Relaxed structures: Fm-3m MgO(100) on P63/mmc GaS(0001)

6 cells of MgO(100) on 5 of GaS(0001), with [01-1] along [1-100]; the film is strained by +4.7% and +0.8% in the plane and −1.3% along its normal. The learned potential PET-MAD placed the film on the substrate, for up to three pairs of terminations. DFT then relaxed up to 6 Å on each side of the interface, with the rest of the substrate held and the rest of the film rigid, and the same atoms of each slab alone.

The interface (30 Ga, 54 Mg, 54 O and 30 S atoms), relaxed in r2SCAN+rVV10:
168
Lattice="0 6.198 0 -8.946 -3.099 0 0 0 53.76" pbc="T T F"
S -5.367 -1.03 7.13
S -7.157 2.069 7.13
S -3.578 2.069 7.13
S 0 2.069 7.13
S -1.789 5.168 7.13
Ga -7.157 -2.063 8.211
Ga -5.368 1.036 8.211
Ga -1.789 1.036 8.211
Ga -3.579 4.135 8.211
Ga 0 4.135 8.211
Ga -7.155 -2.067 10.656
Ga -8.944 1.032 10.656
Ga -5.366 1.032 10.656
Ga -1.787 1.032 10.656
Ga -3.576 4.131 10.656
S -5.368 -1.033 11.732
S -7.157 2.066 11.732
S -3.578 2.066 11.732
S 0 2.066 11.732
S -1.789 5.165 11.732
S -7.157 -2.066 14.884
S -5.368 1.033 14.884
S -1.789 1.033 14.884
S -3.578 4.132 14.884
S 0 4.132 14.884
Ga -5.368 -1.033 15.957
Ga -7.157 2.066 15.957
Ga -3.578 2.066 15.957
Ga 0 2.066 15.957
Ga -1.789 5.165 15.957
Ga -5.368 -1.033 18.394
Ga -7.157 2.066 18.394
Ga -3.578 2.066 18.394
Ga 0 2.066 18.394
Ga -1.789 5.165 18.394
S -7.157 -2.066 19.468
S -5.368 1.033 19.468
S -1.789 1.033 19.468
S -3.578 4.132 19.468
S 0 4.132 19.468
S -5.368 -1.033 22.619
S -7.157 2.066 22.619
S -3.578 2.066 22.619
S 0 2.066 22.619
S -1.789 5.165 22.619
Ga -7.153 -2.066 23.69
Ga -5.371 1.033 23.69
Ga -1.789 1.032 23.691
Ga -3.576 4.133 23.69
Ga -0.002 4.133 23.69
Ga -7.154 -2.079 26.125
Ga -5.37 1.021 26.125
Ga -1.789 1.018 26.128
Ga -3.578 4.123 26.12
Ga -0.001 4.122 26.121
S -8.939 -1.037 27.186
S -5.357 -1.039 27.192
S -7.168 2.059 27.193
S -3.586 2.064 27.186
S -1.788 5.154 27.196
Mg -7.761 -1.026 30.147
Mg -4.777 -1.026 30.134
O -6.263 0.523 30.098
O -3.281 0.521 30.1
O -0.3 0.521 30.1
Mg -7.749 2.073 30.134
Mg -4.766 2.073 30.147
O -6.264 3.622 30.098
O -3.281 3.623 30.101
O -0.3 3.623 30.101
Mg -1.79 5.171 30.13
Mg -1.79 2.074 30.156
O -7.755 -1.027 32.193
O -4.773 -1.027 32.191
Mg -6.263 0.523 32.187
Mg -3.281 0.518 32.188
Mg -0.299 0.518 32.188
O -7.753 2.072 32.191
O -4.772 2.072 32.193
O -1.79 2.072 32.194
Mg -6.264 3.622 32.187
Mg -3.282 3.626 32.188
Mg -0.299 3.626 32.188
O -1.79 5.171 32.192
Mg -7.755 -1.027 34.26
Mg -4.773 -1.027 34.26
O -6.263 0.523 34.257
O -3.282 0.522 34.257
O -0.299 0.522 34.257
Mg -7.753 2.072 34.26
Mg -4.772 2.072 34.26
Mg -1.79 2.072 34.26
O -6.263 3.622 34.257
O -3.281 3.622 34.257
O -0.299 3.622 34.257
Mg -1.79 5.171 34.261
O -7.754 -1.027 36.327
O -4.772 -1.027 36.327
Mg -6.263 0.523 36.327
Mg -3.281 0.523 36.327
Mg -0.299 0.523 36.327
O -7.754 2.072 36.327
O -4.772 2.072 36.327
O -1.79 2.072 36.327
Mg -6.263 3.622 36.327
Mg -3.281 3.622 36.327
Mg -0.299 3.622 36.327
O -1.79 5.171 36.327
Mg -7.754 -1.027 38.393
Mg -4.772 -1.027 38.393
O -6.263 0.523 38.393
O -3.281 0.523 38.393
O -0.299 0.523 38.393
Mg -7.754 2.072 38.393
Mg -4.772 2.072 38.393
Mg -1.79 2.072 38.393
O -6.263 3.622 38.393
O -3.281 3.622 38.393
O -0.299 3.622 38.393
Mg -1.79 5.171 38.393
O -7.754 -1.027 40.458
O -4.772 -1.027 40.458
Mg -6.263 0.523 40.458
Mg -3.281 0.523 40.458
Mg -0.299 0.523 40.458
O -7.754 2.072 40.458
O -4.772 2.072 40.458
O -1.79 2.072 40.458
Mg -6.263 3.622 40.458
Mg -3.281 3.622 40.458
Mg -0.299 3.622 40.458
O -1.79 5.171 40.458
Mg -7.758 -1.027 42.527
Mg -4.776 -1.027 42.527
O -6.265 0.522 42.512
O -3.283 0.522 42.512
O -0.301 0.522 42.512
Mg -7.758 2.072 42.527
Mg -4.776 2.072 42.527
Mg -1.794 2.072 42.527
O -6.265 3.621 42.512
O -3.283 3.621 42.512
O -0.301 3.621 42.512
Mg -1.794 5.171 42.527
O -7.758 -1.028 44.576
O -4.776 -1.028 44.576
Mg -6.265 0.524 44.594
Mg -3.283 0.524 44.594
Mg -0.301 0.524 44.594
O -7.758 2.071 44.576
O -4.776 2.071 44.576
O -1.794 2.071 44.576
Mg -6.265 3.623 44.594
Mg -3.283 3.623 44.594
Mg -0.301 3.623 44.594
O -1.794 5.17 44.576
Mg -7.757 -1.027 46.651
Mg -4.775 -1.027 46.651
O -6.265 0.522 46.674
O -3.284 0.522 46.674
O -0.301 0.522 46.674
Mg -7.757 2.072 46.651
Mg -4.775 2.072 46.651
Mg -1.793 2.072 46.651
O -6.265 3.621 46.674
O -3.284 3.621 46.674
O -0.301 3.621 46.674
Mg -1.793 5.171 46.651

The strained slab of Fm-3m MgO(100) alone (54 Mg and 54 O atoms), relaxed in r2SCAN+rVV10:
108
Lattice="0 6.198 0 -8.946 -3.099 0 0 0 30.24" pbc="T T F"
O -6.261 0.522 6.825
O -3.279 0.522 6.825
O -0.297 0.522 6.825
O -6.261 3.621 6.825
O -3.279 3.621 6.825
O -0.297 3.621 6.825
Mg -7.753 -1.027 6.869
Mg -4.771 -1.027 6.869
Mg -7.753 2.072 6.869
Mg -4.771 2.072 6.869
Mg -1.788 2.072 6.869
Mg -1.788 5.171 6.869
O -7.752 -1.027 8.922
O -4.77 -1.027 8.922
Mg -6.261 0.523 8.914
Mg -3.28 0.522 8.914
Mg -0.297 0.522 8.914
O -7.752 2.072 8.922
O -4.77 2.072 8.922
O -1.788 2.072 8.922
Mg -6.261 3.621 8.914
Mg -3.28 3.621 8.914
Mg -0.297 3.621 8.914
O -1.788 5.171 8.922
Mg -7.752 -1.027 10.987
Mg -4.77 -1.027 10.987
O -6.261 0.522 10.986
O -3.279 0.522 10.986
O -0.297 0.522 10.986
Mg -7.752 2.072 10.987
Mg -4.77 2.072 10.987
Mg -1.788 2.072 10.987
O -6.261 3.621 10.986
O -3.279 3.621 10.986
O -0.297 3.622 10.986
Mg -1.788 5.171 10.987
O -7.752 -1.027 13.054
O -4.77 -1.027 13.054
Mg -6.261 0.522 13.054
Mg -3.279 0.522 13.054
Mg -0.297 0.522 13.054
O -7.752 2.072 13.054
O -4.77 2.072 13.054
O -1.788 2.072 13.054
Mg -6.261 3.621 13.054
Mg -3.279 3.622 13.054
Mg -0.297 3.621 13.054
O -1.788 5.171 13.054
Mg -7.752 -1.027 15.12
Mg -4.77 -1.027 15.12
O -6.261 0.522 15.12
O -3.279 0.522 15.12
O -0.297 0.522 15.12
Mg -7.752 2.072 15.12
Mg -4.77 2.072 15.12
Mg -1.788 2.072 15.12
O -6.261 3.621 15.12
O -3.279 3.622 15.12
O -0.297 3.621 15.12
Mg -1.788 5.171 15.12
O -7.752 -1.027 17.186
O -4.77 -1.027 17.186
Mg -6.261 0.522 17.186
Mg -3.279 0.522 17.186
Mg -0.297 0.522 17.186
O -7.752 2.072 17.186
O -4.77 2.072 17.186
O -1.788 2.072 17.186
Mg -6.261 3.621 17.186
Mg -3.279 3.622 17.186
Mg -0.297 3.621 17.186
O -1.788 5.171 17.186
O -6.263 0.522 19.239
O -3.281 0.522 19.239
O -0.299 0.522 19.239
O -6.263 3.621 19.239
O -3.281 3.621 19.239
O -0.299 3.621 19.239
Mg -7.755 -1.027 19.254
Mg -4.773 -1.027 19.254
Mg -7.755 2.072 19.254
Mg -4.773 2.072 19.254
Mg -1.791 2.072 19.254
Mg -1.791 5.171 19.254
O -7.755 -1.028 21.303
O -4.773 -1.028 21.303
Mg -6.263 0.523 21.321
Mg -3.28 0.523 21.321
Mg -0.298 0.523 21.321
O -7.755 2.071 21.303
O -4.773 2.071 21.303
O -1.791 2.071 21.303
Mg -6.263 3.622 21.321
Mg -3.28 3.622 21.321
Mg -0.298 3.622 21.321
O -1.791 5.17 21.303
Mg -7.755 -1.027 23.378
Mg -4.772 -1.027 23.378
O -6.263 0.522 23.401
O -3.281 0.522 23.401
O -0.299 0.522 23.401
Mg -7.755 2.072 23.378
Mg -4.772 2.072 23.378
Mg -1.79 2.072 23.378
O -6.263 3.621 23.401
O -3.281 3.621 23.401
O -0.299 3.621 23.401
Mg -1.79 5.171 23.378
